Relaxed structures: Fm-3m PbSe(110) on I-42d CuAlS2(110)

3 cells of PbSe(110) on 2 of CuAlS2(110), with [1-1-2] along [1-10]; the film is strained by −0.8% and −1.8% in the plane and +1.4% along its normal. The learned potential PET-MAD placed the film on the substrate, for up to three pairs of terminations. DFT then relaxed up to 6 Å on each side of the interface, with the rest of the substrate held and the rest of the film rigid, and the same atoms of each slab alone.

The strained slab of Fm-3m PbSe(110) alone (33 Pb and 33 Se atoms), relaxed in r2SCAN+rVV10:
66
Lattice="4.3384 6.0726 0 -8.5 6.0726 0 0 0 35.84" pbc="T T F"
Se -2.534 2.634 7.009
Se 1.745 2.635 7.01
Se -2.475 8.707 7.01
Pb -6.798 5.47 7.07
Pb -2.518 5.47 7.07
Pb 1.762 5.47 7.07
Pb -0.398 2.565 8.975
Se -4.656 5.63 9.008
Se -0.377 5.63 9.008
Se 3.903 5.63 9.008
Pb -4.618 8.637 8.975
Pb -0.338 8.638 8.975
Se -2.535 2.625 11.402
Se 1.744 2.625 11.402
Pb -6.792 5.585 11.418
Pb -2.513 5.585 11.418
Pb 1.767 5.585 11.418
Se -2.476 8.697 11.402
Pb -0.399 2.594 13.51
Se -4.649 5.63 13.51
Se -0.37 5.63 13.51
Se 3.91 5.63 13.51
Pb -4.62 8.667 13.51
Pb -0.34 8.667 13.51
Se -2.539 2.594 15.713
Se 1.74 2.594 15.713
Pb -6.789 5.63 15.713
Pb -2.51 5.63 15.713
Pb 1.77 5.63 15.713
Se -2.48 8.667 15.713
Pb -0.399 2.594 17.917
Se -4.649 5.63 17.917
Se -0.37 5.63 17.917
Se 3.91 5.63 17.917
Pb -4.62 8.667 17.917
Pb -0.34 8.667 17.917
Se -2.539 2.594 20.12
Se 1.74 2.594 20.12
Pb -6.789 5.63 20.12
Pb -2.51 5.63 20.12
Pb 1.77 5.63 20.12
Se -2.48 8.667 20.12
Pb -0.399 2.594 22.323
Se -4.649 5.63 22.323
Se -0.37 5.63 22.323
Se 3.91 5.63 22.323
Pb -4.62 8.667 22.323
Pb -0.34 8.667 22.323
Se -2.538 2.607 24.422
Se 1.741 2.607 24.422
Pb -6.788 5.624 24.418
Pb -2.509 5.624 24.418
Pb 1.77 5.624 24.418
Se -2.48 8.679 24.422
Pb -0.4 2.59 26.886
Se -4.648 5.623 26.853
Se -0.368 5.623 26.853
Se 3.911 5.623 26.853
Pb -4.62 8.663 26.886
Pb -0.341 8.663 26.886
Se -2.54 2.578 28.84
Se 1.74 2.578 28.84
Pb -6.786 5.643 28.796
Pb -2.507 5.643 28.796
Pb 1.773 5.643 28.796
Se -2.481 8.651 28.84
